Relaxed structures from a DFT study of Al in place of Hf paired with a vacancy of O at the 180° domain wall on (100) in polar orthorhombic (Pca21) HfO2

They can include metastable forms and reference structures, such as a clean host or a free molecule. Learned potentials proposed many of the starting structures, and made any amorphous part.

The defect with the wall at one place (AlHf63O127, charge +1), relaxed in r2SCAN+rVV10:
191
Lattice="5.0433 5.0175 0 -5.0433 5.0175 0 0.0001 -0.3324 41.897" pbc="T T T"
O -1.273 3.903 0.097
O 3.77 3.903 0.096
O -3.836 6.088 0.474
O 1.208 6.089 0.472
Hf -0.209 2.42 1.139
Hf -0.21 7.439 1.139
Hf -2.691 4.738 1.475
Hf 2.352 4.739 1.475
O -1.027 5.826 2.073
O 4.016 5.826 2.074
O 1.076 3.371 2.476
O 1.076 8.388 2.476
O -1.455 3.4 2.716
O -1.456 8.418 2.715
O -3.48 5.752 3.182
O 1.562 5.752 3.182
Hf -0.201 4.748 3.763
Hf -0.201 9.765 3.763
Hf 2.331 2.384 4.095
Hf 2.331 7.401 4.095
O -0.921 1.395 4.646
O -0.921 6.413 4.646
O 1.067 3.749 5.119
O 1.067 8.767 5.119
O -1.453 3.751 5.334
O 3.59 3.751 5.334
O -3.429 6.405 5.831
O 1.614 6.405 5.831
Hf -0.196 2.383 6.386
Hf -0.196 7.401 6.386
Hf -2.713 4.722 6.718
Hf 2.33 4.722 6.718
O -0.9 5.706 7.252
O 4.144 5.706 7.252
O 1.076 3.347 7.755
O 1.076 8.364 7.755
O -1.448 3.347 7.96
O -1.448 8.365 7.959
O -3.426 5.701 8.462
O 1.618 5.701 8.462
Hf -0.187 4.701 9.006
Hf -0.188 9.719 9.006
Hf 2.331 2.367 9.339
Hf 2.331 7.385 9.339
O -0.91 1.361 9.882
O -0.91 6.378 9.882
O 1.069 3.718 10.382
O 1.069 8.736 10.382
O -1.448 3.713 10.599
O 3.595 3.713 10.599
O -3.437 6.369 11.067
O 1.606 6.369 11.067
Hf -0.19 2.332 11.63
Hf -0.19 7.349 11.63
Hf -2.722 4.699 11.962
Hf 2.322 4.699 11.962
O -0.952 5.693 12.537
O 4.091 5.693 12.537
O 1.076 3.328 12.996
O 1.076 8.345 12.995
O -1.442 3.305 13.241
O -1.442 8.322 13.241
O -3.548 5.748 13.638
O 1.495 5.748 13.639
Hf -0.159 4.651 14.253
Hf -0.159 9.668 14.253
Hf 2.328 2.325 14.583
Hf 2.327 7.343 14.584
O -1.318 5.977 15.249
O 3.725 5.976 15.249
O -3.798 3.784 15.615
O 1.246 3.785 15.616
O -1.253 3.514 15.864
O -1.253 8.531 15.863
O 1.312 1.325 16.238
O 1.312 6.342 16.238
Hf -2.337 4.976 16.873
Hf 2.708 4.976 16.873
Hf 0.149 2.652 17.204
Hf 0.148 7.669 17.204
O -1.499 1.547 17.848
O -1.5 6.564 17.849
O -3.608 3.991 18.237
O 1.435 3.991 18.24
O -1.084 3.972 18.485
O 3.96 3.973 18.482
O 0.945 1.607 18.95
O 0.943 6.623 18.952
Hf -2.329 2.596 19.494
Hf 2.714 2.598 19.495
Hf -4.859 4.967 19.826
Hf 0.185 4.961 19.829
O 3.432 5.947 20.417
O -1.608 5.95 20.422
O -3.6 3.588 20.875
O 1.443 3.585 20.887
O -1.075 3.575 21.101
O -1.076 8.591 21.092
O 0.902 0.918 21.606
O 0.904 5.931 21.606
Hf -2.334 4.93 22.118
Hf 2.71 4.934 22.117
Hf 0.186 7.615 22.438
Hf 0.183 2.601 22.464
O -1.625 1.599 23.025
O -1.614 6.605 23.035
O -3.593 3.933 23.502
O 1.45 3.954 23.536
O -1.075 3.96 23.74
O 3.964 3.956 23.702
O 0.906 1.588 24.234
O 0.881 6.621 24.244
Hf 2.715 2.58 24.726
Hf -2.341 2.572 24.752
Hf -4.838 4.886 25.053
Hf 0.196 4.936 25.099
O -1.645 5.894 25.68
O 3.445 5.89 25.651
O -3.573 3.588 26.125
O 1.446 3.555 26.15
O -1.078 3.555 26.343
O -1.023 8.49 26.33
O 0.909 0.88 26.823
O 0.915 5.977 26.885
Hf -2.364 4.934 27.334
Hf 2.696 4.881 27.328
Al 0.099 7.504 27.419
Hf 0.118 2.524 27.649
O -1.622 1.535 28.271
O -1.299 6.541 28.285
O 1.281 3.91 28.763
O 1.139 8.264 28.773
O -1.272 3.904 28.939
O 3.774 4.015 28.915
O 1.098 1.331 29.291
Hf -2.294 7.513 29.888
Hf -2.34 2.507 29.992
Hf -4.89 4.775 30.202
Hf 0.074 4.705 30.335
O 3.481 5.855 30.805
O -1.591 5.852 30.854
O 1.423 3.44 31.329
O -3.581 3.522 31.314
O -1.075 3.47 31.492
O -1.073 8.476 31.467
O 1.003 5.984 31.663
O 0.872 0.795 31.989
Hf 2.729 4.823 32.515
Hf -2.382 4.872 32.579
Hf 0.198 2.454 32.914
Hf 0.197 7.524 32.874
O -1.634 1.497 33.39
O -1.599 6.529 33.403
O -3.61 3.849 33.93
O 1.442 3.878 33.893
O -1.088 3.842 34.1
O 3.974 3.86 34.074
O 0.91 6.466 34.515
O 0.924 1.483 34.601
Hf -2.335 2.474 35.169
Hf 2.727 2.497 35.176
Hf -4.853 4.814 35.514
Hf 0.185 4.808 35.497
O -1.617 5.817 36.014
O 3.427 5.805 36.012
O -3.604 3.43 36.522
O 1.444 3.441 36.52
O -1.076 3.454 36.73
O -1.074 8.473 36.727
O 0.919 0.787 37.199
O 0.924 5.819 37.173
Hf -2.336 4.812 37.795
Hf 2.702 4.816 37.795
Hf 0.192 2.445 38.129
Hf 0.194 7.462 38.131
O -1.575 1.453 38.655
O -1.573 6.468 38.656
O -3.598 3.805 39.138
O 1.443 3.806 39.135
O -1.085 3.826 39.373
O 3.958 3.827 39.37
O 1.021 1.371 39.764
O 1.023 6.383 39.756
Hf -2.365 2.469 40.414
Hf 2.679 2.469 40.413
Hf -4.844 4.783 40.751
Hf 0.198 4.782 40.752
O -1.213 1.118 41.363
O -1.212 6.137 41.362
O 1.268 3.298 41.753
O 1.267 8.315 41.753

The defect with the wall at one place (AlHf63O127, charge +1), relaxed in r2SCAN+rVV10:
191
Lattice="5.0433 5.0175 0 -5.0433 5.0175 0 0.0001 -0.3324 41.897" pbc="T T T"
O -1.217 3.836 0.131
O 3.827 3.836 0.131
O -3.777 6.028 0.503
O 1.266 6.028 0.503
Hf -0.129 2.376 1.139
Hf -0.129 7.393 1.14
Hf -2.61 4.701 1.469
Hf 2.434 4.701 1.468
O -0.956 5.796 2.118
O 4.089 5.797 2.119
O 1.158 3.35 2.499
O 1.157 8.367 2.503
O -1.368 3.371 2.745
O -1.369 8.39 2.744
O -3.396 5.735 3.214
O 1.65 5.735 3.213
Hf -0.114 4.737 3.756
Hf -0.117 9.757 3.755
Hf -2.623 7.387 4.087
Hf 2.421 7.387 4.086
O -0.833 1.384 4.685
O -0.824 6.407 4.678
O 1.169 3.745 5.132
O 1.166 8.764 5.143
O -1.357 3.758 5.358
O 3.688 3.756 5.356
O -3.331 6.407 5.868
O 1.707 6.416 5.868
Hf -0.089 2.399 6.381
Hf -0.094 7.416 6.371
Hf -2.618 4.72 6.706
Hf 2.441 4.735 6.708
O -0.818 5.738 7.276
O 4.263 5.731 7.293
O 1.189 3.377 7.749
O 1.169 8.391 7.786
O -1.35 3.357 7.985
O -1.337 8.408 7.98
O -3.303 5.708 8.519
O 1.742 5.736 8.499
Hf -0.083 4.758 8.974
Hf -0.077 9.759 9.008
Hf -2.55 7.392 9.32
Hf 2.415 7.429 9.347
O -0.73 6.438 9.893
O -0.871 1.376 9.952
O 1.219 3.767 10.316
O 1.17 8.765 10.425
O -1.348 3.832 10.593
O -1.249 8.668 10.652
O -3.399 6.491 11.096
O 1.666 6.452 11.207
Al 0.03 7.29 11.43
Hf -0.1 2.52 11.601
Hf 2.539 4.721 11.757
Hf -2.729 4.788 11.903
O -0.972 0.944 12.538
O -0.814 6.022 12.503
O 1.029 3.791 12.951
O 0.978 8.402 13.015
O -1.496 3.583 13.188
O 3.439 3.728 13.346
O -3.469 5.883 13.652
Hf -0.367 4.942 14.205
Hf 4.777 4.945 14.239
Hf 2.255 2.596 14.544
Hf -2.778 2.772 14.619
O -1.047 1.618 15.088
O -1.023 6.63 15.102
O 0.963 3.985 15.535
O -4.056 4.01 15.664
O 3.507 3.945 15.849
O -1.573 4.004 15.759
O 1.459 6.526 16.025
O 1.506 1.635 16.299
Hf -0.275 2.608 16.845
Hf -0.298 7.628 16.854
Hf 2.236 4.942 17.161
Hf -2.826 4.991 17.231
O -1.004 0.937 17.687
O -1.005 5.944 17.696
O 0.985 3.595 18.195
O 0.984 8.591 18.212
O -1.537 3.6 18.382
O 3.499 3.601 18.409
O 1.518 5.99 18.83
O -3.524 5.958 18.919
Hf -0.275 4.962 19.463
Hf 4.751 4.955 19.478
Hf -2.795 2.625 19.803
Hf 2.252 2.626 19.815
O -0.981 1.638 20.306
O -0.975 6.658 20.305
O -4.047 4.004 20.826
O 1.003 4.01 20.815
O -1.523 3.993 21.008
O 3.519 3.989 21.023
O 1.548 1.646 21.528
O 1.543 6.648 21.503
Hf -0.261 2.642 22.09
Hf -0.257 7.655 22.092
Hf -2.779 4.974 22.421
Hf 2.265 4.975 22.426
O -0.968 0.953 22.933
O -0.967 5.967 22.932
O 1.01 3.61 23.441
O 1.012 8.624 23.441
O -1.509 3.621 23.648
O 3.535 3.622 23.652
O -3.493 5.978 24.121
O 1.547 5.984 24.116
Hf -0.244 4.991 24.71
Hf 4.801 4.992 24.711
Hf -2.768 2.626 25.044
Hf 2.275 2.624 25.043
O -0.994 1.639 25.578
O -0.993 6.656 25.579
O -4.01 4 26.053
O 1.033 4 26.051
O -1.484 4.018 26.289
O 3.56 4.018 26.29
O 1.455 1.571 26.687
O 1.456 6.588 26.685
Hf -0.194 2.676 27.327
Hf -0.194 7.693 27.328
Hf -2.753 4.995 27.663
Hf 2.291 4.994 27.662
O -1.347 1.336 28.284
O -1.347 6.353 28.285
O 1.219 3.521 28.669
O 1.219 8.539 28.669
O -1.28 3.795 28.911
O 3.764 3.795 28.912
O -3.756 5.984 29.285
O 1.287 5.985 29.284
Hf -2.348 2.325 29.947
Hf -2.348 7.342 29.948
Hf -4.904 4.645 30.28
Hf 0.139 4.646 30.28
O -1.515 5.743 30.885
O 3.528 5.743 30.885
O 1.424 3.296 31.288
O 1.424 8.313 31.289
O -1.092 3.32 31.53
O -1.092 8.338 31.53
O -4.103 5.681 31.987
O 0.94 5.681 31.987
Hf -2.333 4.688 32.567
Hf 2.71 4.689 32.567
Hf 0.183 2.32 32.897
Hf 0.183 7.337 32.897
O -1.605 1.334 33.456
O -1.605 6.351 33.457
O -3.597 3.696 33.925
O 1.446 3.696 33.925
O -1.073 3.699 34.145
O 3.97 3.699 34.145
O 0.918 1.339 34.63
O 0.918 6.357 34.63
Hf -2.326 2.344 35.189
Hf -2.326 7.362 35.189
Hf -4.844 4.677 35.514
Hf 0.199 4.677 35.514
O -1.594 5.686 36.066
O 3.449 5.686 36.066
O -3.581 3.326 36.557
O 1.462 3.326 36.556
O -1.06 3.327 36.778
O -1.06 8.345 36.779
O 0.939 0.673 37.237
O 0.939 5.69 37.237
Hf -2.312 4.708 37.807
Hf 2.731 4.708 37.806
Hf 0.224 2.34 38.135
Hf 0.224 7.358 38.135
O -1.537 1.338 38.713
O -1.537 6.355 38.713
O -3.567 3.701 39.17
O 1.476 3.7 39.17
O -1.05 3.728 39.414
O 3.994 3.728 39.414
O 1.06 1.281 39.806
O 1.061 6.299 39.806
Hf -2.323 2.371 40.425
Hf -2.323 7.388 40.424
Hf -4.806 4.697 40.752
Hf 0.237 4.698 40.752
O -1.161 1.044 41.423
O -1.161 6.062 41.422
O 1.324 3.239 41.784
O 1.324 8.256 41.785

The defect with the wall at one place (AlHf63O127, charge +1), relaxed in r2SCAN+rVV10:
191
Lattice="5.0433 5.0175 0 -5.0433 5.0175 0 0.0001 -0.3324 41.897" pbc="T T T"
O -1.274 3.904 0.111
O 3.769 3.905 0.111
O -3.837 6.089 0.491
O 1.206 6.089 0.491
Hf -0.208 2.422 1.143
Hf -0.208 7.44 1.143
Hf -2.689 4.74 1.48
Hf 2.354 4.74 1.48
O -1.027 5.83 2.092
O 4.016 5.83 2.092
O 1.078 3.374 2.49
O 1.078 8.391 2.49
O -1.453 3.402 2.73
O -1.453 8.42 2.729
O -3.478 5.754 3.2
O 1.565 5.754 3.2
Hf -0.198 4.751 3.767
Hf -0.198 9.769 3.767
Hf 2.335 2.387 4.099
Hf 2.335 7.404 4.099
O -0.919 1.396 4.663
O -0.919 6.414 4.663
O 1.072 3.751 5.132
O 1.072 8.768 5.132
O -1.448 3.755 5.348
O 3.595 3.755 5.348
O -3.424 6.409 5.848
O 1.619 6.409 5.848
Hf -0.191 2.385 6.39
Hf -0.191 7.403 6.39
Hf -2.708 4.725 6.722
Hf 2.335 4.725 6.722
O -0.895 5.71 7.269
O 4.148 5.71 7.269
O 1.082 3.351 7.769
O 1.082 8.369 7.768
O -1.442 3.35 7.974
O -1.442 8.367 7.973
O -3.419 5.703 8.479
O 1.624 5.703 8.479
Hf -0.181 4.706 9.01
Hf -0.181 9.724 9.01
Hf 2.336 2.372 9.343
Hf 2.336 7.389 9.343
O -0.903 1.364 9.899
O -0.905 6.38 9.9
O 1.075 3.721 10.396
O 1.076 8.738 10.394
O -1.441 3.718 10.614
O 3.602 3.718 10.612
O -3.43 6.375 11.085
O 1.613 6.373 11.084
Hf -0.182 2.336 11.634
Hf -0.183 7.353 11.634
Hf -2.714 4.703 11.965
Hf 2.328 4.701 11.966
O -0.944 5.699 12.557
O 4.097 5.7 12.554
O 1.084 3.333 13.012
O 1.085 8.35 13.005
O -1.432 3.31 13.256
O -1.434 8.325 13.253
O -3.536 5.75 13.658
O 1.506 5.75 13.657
Hf -0.151 4.658 14.261
Hf -0.152 9.673 14.254
Hf 2.334 2.331 14.59
Hf 2.34 7.347 14.584
O -1.301 5.988 15.275
O 3.739 5.982 15.268
O -3.79 3.787 15.619
O 1.253 3.79 15.634
O -1.244 3.519 15.884
O -1.247 8.534 15.875
O 1.329 1.336 16.26
O 1.327 6.347 16.254
Hf -2.327 4.98 16.88
Hf 2.718 4.982 16.878
Hf 0.157 2.66 17.222
Hf 0.154 7.667 17.193
O -1.485 1.546 17.872
O -1.479 6.552 17.89
O -3.601 3.978 18.223
O 1.446 4 18.263
O -1.074 3.978 18.522
O 3.964 3.972 18.485
O 0.972 1.602 18.957
O 0.952 6.633 18.968
Hf -2.328 2.597 19.514
Hf 2.725 2.604 19.493
Hf -4.835 4.942 19.806
Hf 0.192 4.996 19.857
O -1.617 5.949 20.482
O 3.478 5.945 20.452
O -3.554 3.657 20.847
O 1.45 3.611 20.89
O -1.073 3.599 21.12
O -1.013 8.53 21.109
O 0.93 0.939 21.573
O 0.932 6.037 21.635
Hf 2.699 4.916 22.093
Hf -2.369 4.96 22.106
Al 0.081 7.532 22.203
Hf 0.113 2.558 22.411
O -1.612 1.562 23.051
O -1.276 6.557 23.08
O 1.275 3.948 23.52
O 1.15 8.313 23.518
O -1.278 3.932 23.712
O 3.772 4.039 23.684
O 1.104 1.359 24.051
Hf -2.298 7.545 24.66
Hf -2.346 2.538 24.762
Hf -4.893 4.813 24.967
Hf 0.065 4.745 25.095
O -1.598 5.885 25.628
O 3.481 5.888 25.574
O 1.417 3.48 26.093
O -3.588 3.561 26.076
O -1.077 8.509 26.233
O -1.08 3.504 26.257
O 1.001 6.026 26.42
O 0.868 0.833 26.756
Hf -2.385 4.906 27.346
Hf 2.726 4.857 27.28
Hf 0.191 7.561 27.642
Hf 0.192 2.492 27.68
O -1.645 1.538 28.151
O -1.608 6.568 28.166
O -3.614 3.884 28.698
O 1.439 3.913 28.661
O 3.971 3.9 28.833
O -1.09 3.881 28.86
O 0.897 6.503 29.288
O 0.909 1.523 29.375
Hf -2.338 2.509 29.931
Hf 2.722 2.531 29.937
Hf -4.86 4.85 30.284
Hf 0.178 4.844 30.267
O -1.638 5.838 30.766
O 3.405 5.827 30.764
O -3.609 3.459 31.294
O 1.438 3.469 31.292
O -1.08 3.478 31.475
O -1.077 8.497 31.472
O 0.885 0.805 31.996
O 0.89 5.836 31.971
Hf -2.339 4.829 32.554
Hf 2.7 4.833 32.554
Hf 0.179 2.494 32.894
Hf 0.181 7.511 32.897
O -1.64 1.508 33.387
O -1.637 6.523 33.388
O -3.602 3.861 33.917
O 1.439 3.862 33.914
O -1.084 3.851 34.104
O 3.959 3.852 34.102
O 0.884 1.498 34.612
O 0.887 6.511 34.606
Hf -2.338 2.483 35.178
Hf 2.704 2.483 35.177
Hf -4.859 4.818 35.51
Hf 0.184 4.817 35.511
O -1.63 5.808 36.022
O 3.413 5.807 36.022
O -3.602 3.443 36.535
O 1.442 3.444 36.535
O -1.078 3.454 36.743
O -1.078 8.472 36.742
O 0.91 0.79 37.212
O 0.911 5.809 37.211
Hf -2.342 4.814 37.8
Hf 2.701 4.814 37.8
Hf 0.19 2.449 38.134
Hf 0.19 7.467 38.134
O -1.578 1.454 38.67
O -1.578 6.471 38.67
O -3.6 3.805 39.151
O 1.443 3.805 39.151
O -1.087 3.829 39.387
O 3.956 3.829 39.387
O 1.018 1.373 39.78
O 1.018 6.39 39.78
Hf -2.366 2.468 40.419
Hf 2.678 2.468 40.419
Hf -4.846 4.784 40.757
Hf 0.198 4.784 40.757
O -1.215 1.118 41.381
O -1.215 6.136 41.38
O 1.267 3.3 41.767
O 1.267 8.318 41.767

The defect with the wall at one place (AlHf63O127, charge +1), relaxed in r2SCAN+rVV10:
191
Lattice="5.0433 5.0175 0 -5.0433 5.0175 0 0.0001 -0.3324 41.897" pbc="T T T"
O -1.276 3.902 0.114
O 3.768 3.902 0.114
O -3.838 6.094 0.479
O 1.205 6.094 0.479
Hf -0.19 2.445 1.145
Hf -0.19 7.462 1.145
Hf -2.675 4.771 1.475
Hf 2.368 4.771 1.475
O -1.02 5.866 2.093
O 4.023 5.866 2.093
O 1.086 3.425 2.489
O 1.086 8.442 2.489
O -1.439 3.447 2.734
O -1.438 8.465 2.734
O -3.465 5.814 3.194
O 1.578 5.814 3.194
Hf -0.191 4.818 3.767
Hf 4.853 4.818 3.767
Hf 2.343 2.451 4.099
Hf 2.343 7.468 4.099
O -0.902 1.473 4.664
O -0.902 6.491 4.664
O 1.086 3.834 5.132
O 1.086 8.851 5.132
O -1.439 3.839 5.347
O 3.604 3.839 5.347
O -3.414 6.499 5.852
O 1.629 6.499 5.852
Hf -0.175 2.489 6.39
Hf -0.175 7.507 6.39
Hf -2.692 4.82 6.724
Hf 2.351 4.82 6.724
O -0.882 5.818 7.267
O 4.161 5.818 7.267
O 1.091 3.468 7.774
O 1.091 8.485 7.774
O -1.428 3.466 7.972
O -1.428 8.483 7.972
O -3.394 5.825 8.487
O 1.649 5.825 8.487
Hf -0.17 4.845 9.009
Hf 4.873 4.845 9.009
Hf 2.351 2.502 9.347
Hf 2.351 7.519 9.348
O -0.871 1.52 9.892
O -0.871 6.537 9.893
O -3.947 3.879 10.402
O 1.097 3.878 10.401
O -1.426 3.88 10.6
O 3.617 3.88 10.598
O -3.398 6.546 11.112
O 1.645 6.546 11.111
Hf -0.163 2.524 11.631
Hf -0.164 7.541 11.632
Hf -2.69 4.856 11.967
Hf 2.353 4.856 11.966
O -0.886 0.849 12.527
O -0.885 5.866 12.529
O 1.091 3.509 13.025
O 1.093 8.525 13.026
O -1.424 3.511 13.243
O 3.619 3.509 13.24
O -3.413 5.872 13.716
O 1.633 5.872 13.716
Hf -0.164 4.893 14.259
Hf 4.877 4.894 14.255
Hf 2.342 2.53 14.589
Hf 2.348 7.546 14.591
O -0.924 1.527 15.19
O -0.933 6.542 15.193
O -3.94 3.901 15.639
O 1.102 3.898 15.637
O -1.413 3.917 15.889
O 3.627 3.922 15.88
O 1.538 1.489 16.293
O 1.519 6.501 16.285
Hf -0.132 2.569 16.891
Hf -0.139 7.59 16.875
Hf -2.685 4.899 17.213
Hf 2.355 4.907 17.208
O -1.291 1.252 17.907
O -1.264 6.255 17.933
O 1.266 8.454 18.246
O 1.263 3.456 18.258
O -1.235 3.718 18.523
O 3.802 3.719 18.503
O -3.701 5.899 18.865
O 1.357 5.903 18.888
Hf -2.324 2.262 19.524
Hf -2.33 7.282 19.492
Hf 0.158 4.619 19.837
Hf 0.182 9.573 19.82
O -1.52 5.682 20.537
O 3.608 5.7 20.537
O 1.454 3.284 20.855
O 1.496 8.332 20.862
O -1.067 3.301 21.129
O -1.012 8.213 21.13
O -4.056 5.665 21.526
O 0.966 5.735 21.588
Hf 2.683 4.618 22.083
Hf -2.339 4.686 22.106
Al 0.098 7.199 22.201
Hf 0.077 2.199 22.4
O -1.214 6.243 23.134
O 3.405 6.28 23.084
O 1.222 3.636 23.477
O 1.097 7.99 23.549
O -1.334 3.649 23.72
O 3.722 3.775 23.699
O 1.127 1.045 24.011
Hf -2.332 7.294 24.664
Hf -2.392 2.272 24.795
Hf 0.021 4.523 25.046
Hf 0.128 9.568 24.963
O -1.611 5.659 25.643
O 3.51 5.657 25.589
O 1.397 3.28 26.061
O 1.443 8.377 26.091
O -1.101 8.273 26.235
O -1.099 3.291 26.253
O 1.008 5.838 26.348
O -4.174 5.656 26.739
Hf 2.712 4.65 27.267
Hf -2.395 4.706 27.348
Hf 0.183 7.353 27.633
Hf 0.174 2.287 27.66
O 3.377 6.36 28.142
O -1.611 6.369 28.171
O 1.417 3.721 28.638
O -3.636 3.693 28.696
O 3.959 3.712 28.823
O -1.104 3.69 28.86
O 0.896 6.31 29.273
O 0.902 1.34 29.365
Hf -2.354 2.339 29.925
Hf -2.339 7.38 29.927
Hf -4.875 4.678 30.277
Hf 0.159 4.67 30.261
O -1.648 5.679 30.763
O 3.398 5.666 30.758
O 1.426 3.317 31.282
O 1.423 8.322 31.29
O -1.097 3.324 31.474
O -1.095 8.342 31.467
O 0.869 0.659 31.989
O 0.874 5.691 31.961
Hf -2.349 4.697 32.549
Hf 2.69 4.699 32.546
Hf 0.168 2.355 32.888
Hf 0.171 7.372 32.89
O -1.651 6.395 33.386
O 3.389 6.396 33.384
O -3.616 3.739 33.911
O 1.425 3.741 33.905
O -1.092 3.73 34.102
O 3.951 3.731 34.098
O 0.879 1.383 34.607
O 0.882 6.395 34.601
Hf -2.353 2.384 35.174
Hf -2.354 7.401 35.172
Hf -4.872 4.714 35.507
Hf 0.17 4.714 35.508
O -1.635 5.717 36.019
O 3.408 5.716 36.019
O -3.61 3.358 36.532
O 1.433 3.359 36.531
O -1.092 3.369 36.744
O -1.092 8.387 36.742
O 0.897 0.712 37.209
O 0.898 5.731 37.207
Hf -2.349 4.749 37.798
Hf 2.695 4.749 37.797
Hf 0.183 2.381 38.131
Hf 0.183 7.399 38.131
O -1.586 1.39 38.676
O -1.586 6.407 38.676
O -3.613 3.756 39.144
O 1.431 3.756 39.144
O -1.093 3.775 39.388
O 3.95 3.776 39.388
O 1.016 1.332 39.778
O 1.015 6.35 39.777
Hf -2.378 2.434 40.422
Hf 2.666 2.434 40.422
Hf -4.861 4.759 40.753
Hf 0.182 4.759 40.753
O -1.211 1.11 41.391
O -1.211 6.128 41.391
O 1.269 3.3 41.764
O 1.269 8.317 41.764

The defect with the wall at one place (AlHf63O127, charge +1), relaxed in r2SCAN+rVV10:
191
Lattice="5.0433 5.0175 0 -5.0433 5.0175 0 0.0001 -0.3324 41.897" pbc="T T T"
O -1.283 3.904 0.108
O 3.76 3.904 0.108
O -3.845 6.088 0.489
O 1.198 6.088 0.489
Hf -0.217 2.42 1.138
Hf -0.217 7.438 1.138
Hf -2.696 4.737 1.476
Hf 2.347 4.737 1.476
O -1.032 5.825 2.091
O 4.012 5.825 2.091
O 1.073 3.367 2.487
O 1.073 8.384 2.487
O -1.459 3.396 2.726
O -1.459 8.414 2.726
O -3.481 5.745 3.201
O 1.562 5.745 3.201
Hf -0.2 4.74 3.763
Hf -0.2 9.758 3.763
Hf 2.335 2.377 4.096
Hf 2.335 7.394 4.096
O -0.917 1.386 4.662
O -0.917 6.404 4.662
O 1.072 3.738 5.133
O 1.072 8.756 5.133
O -1.447 3.744 5.344
O 3.596 3.743 5.344
O -3.417 6.397 5.852
O 1.626 6.397 5.852
Hf -0.187 2.371 6.387
Hf -0.187 7.388 6.387
Hf -2.703 4.708 6.72
Hf 2.34 4.708 6.72
O -0.882 5.688 7.265
O 4.162 5.688 7.265
O 1.088 3.332 7.773
O 1.088 8.349 7.773
O -1.438 3.327 7.965
O -1.438 8.345 7.965
O -3.401 5.679 8.489
O 1.643 5.679 8.489
Hf -0.172 4.684 9.004
Hf -0.172 9.701 9.004
Hf 2.351 2.35 9.344
Hf 2.351 7.368 9.344
O -0.875 1.354 9.886
O -0.874 6.372 9.886
O 1.09 3.702 10.404
O 1.089 8.72 10.404
O -1.427 3.705 10.592
O 3.616 3.705 10.592
O -3.386 6.364 11.116
O 1.657 6.365 11.116
Hf -0.168 2.323 11.624
Hf -0.168 7.34 11.626
Hf -2.691 4.664 11.964
Hf 2.353 4.664 11.965
O -0.865 5.645 12.517
O 4.179 5.644 12.515
O 1.1 3.285 13.027
O 1.1 8.303 13.028
O -1.423 3.282 13.219
O -1.422 8.3 13.221
O -3.393 5.632 13.738
O 1.652 5.633 13.739
Hf -0.158 4.635 14.247
Hf -0.158 9.657 14.248
Hf 2.357 2.306 14.583
Hf 2.359 7.324 14.584
O -0.881 1.296 15.153
O -0.881 6.307 15.159
O 1.098 3.65 15.649
O 1.097 8.668 15.652
O 3.626 3.649 15.862
O -1.416 3.657 15.863
O -3.4 6.304 16.338
O 1.636 6.302 16.342
Hf -0.155 2.264 16.878
Hf -0.158 7.28 16.867
Hf -2.688 4.629 17.211
Hf 2.353 4.626 17.206
O -0.931 5.647 17.849
O 4.126 5.624 17.81
O 1.115 3.258 18.261
O 1.113 8.269 18.26
O -1.408 3.231 18.49
O -1.403 8.255 18.504
O -3.512 5.692 18.912
O 1.531 5.666 18.916
Hf -0.118 4.563 19.494
Hf -0.112 9.583 19.484
Hf -2.622 7.252 19.843
Hf 2.358 7.253 19.834
O 3.763 5.858 20.521
O -1.302 5.824 20.604
O -3.692 3.791 20.826
O 1.335 3.724 20.864
O -1.192 3.378 21.078
O -1.103 8.359 21.176
O 1.446 1.311 21.544
O 1.357 6.4 21.558
Hf -2.39 4.768 22.055
Hf 2.751 4.91 22.094
Al 0.191 7.586 22.297
Hf 0.184 2.594 22.432
O -1.459 1.5 23.117
O -3.724 3.569 23.423
O 1.321 4.044 23.478
O -0.607 6.49 23.524
O -1.209 3.918 23.639
O 3.841 3.978 23.657
O 1.124 1.441 24.051
Hf 2.739 2.605 24.725
Hf -2.29 2.604 24.761
Hf -4.897 4.895 24.961
Hf -0.005 4.985 24.967
O -1.759 5.89 25.634
O 3.419 5.908 25.566
O -3.623 3.564 26.034
O 1.415 3.541 26.052
O -1.085 3.579 26.197
O -1.091 8.557 26.241
O 0.915 6.039 26.48
O 0.803 0.853 26.755
Hf -2.417 4.918 27.345
Hf 2.674 4.89 27.279
Hf 0.157 2.552 27.637
Hf 0.154 7.592 27.65
O -1.695 1.594 28.12
O -1.649 6.595 28.154
O -3.657 3.915 28.692
O 1.396 3.943 28.653
O -1.124 3.916 28.84
O 3.922 3.932 28.836
O 0.859 6.54 29.304
O 0.86 1.56 29.354
Hf -2.368 2.536 29.919
Hf 2.677 2.553 29.926
Hf -4.896 4.884 30.271
Hf 0.144 4.872 30.261
O -1.678 5.861 30.756
O 3.368 5.855 30.754
O -3.641 3.488 31.285
O 1.404 3.496 31.285
O -1.111 3.502 31.465
O -1.111 8.523 31.467
O 0.854 0.832 31.986
O 0.856 5.856 31.97
Hf -2.372 4.851 32.544
Hf 2.668 4.854 32.545
Hf 0.149 2.518 32.887
Hf 0.15 7.535 32.886
O -1.668 1.528 33.379
O -1.667 6.544 33.38
O -3.63 3.88 33.91
O 1.412 3.881 33.909
O -1.112 3.871 34.098
O 3.931 3.871 34.098
O 0.856 1.516 34.605
O 0.859 6.531 34.6
Hf -2.364 2.498 35.17
Hf 2.679 2.498 35.169
Hf -4.883 4.835 35.503
Hf 0.161 4.835 35.504
O -1.653 5.824 36.017
O 3.39 5.823 36.016
O -3.624 3.458 36.53
O 1.42 3.459 36.53
O -1.099 3.468 36.739
O -1.099 8.486 36.739
O 0.891 0.803 37.206
O 0.892 5.821 37.206
Hf -2.363 4.826 37.794
Hf 2.681 4.826 37.794
Hf 0.172 2.461 38.128
Hf 0.172 7.479 38.128
O -1.593 1.462 38.666
O -1.592 6.479 38.666
O -3.614 3.811 39.148
O 1.429 3.811 39.148
O -1.102 3.837 39.385
O 3.941 3.837 39.385
O 1.004 1.378 39.776
O 1.004 6.396 39.776
Hf -2.377 2.471 40.413
Hf 2.666 2.471 40.413
Hf -4.856 4.786 40.752
Hf 0.187 4.786 40.752
O -1.226 1.12 41.378
O -1.226 6.138 41.378
O 1.256 3.301 41.765
O 1.256 8.318 41.765
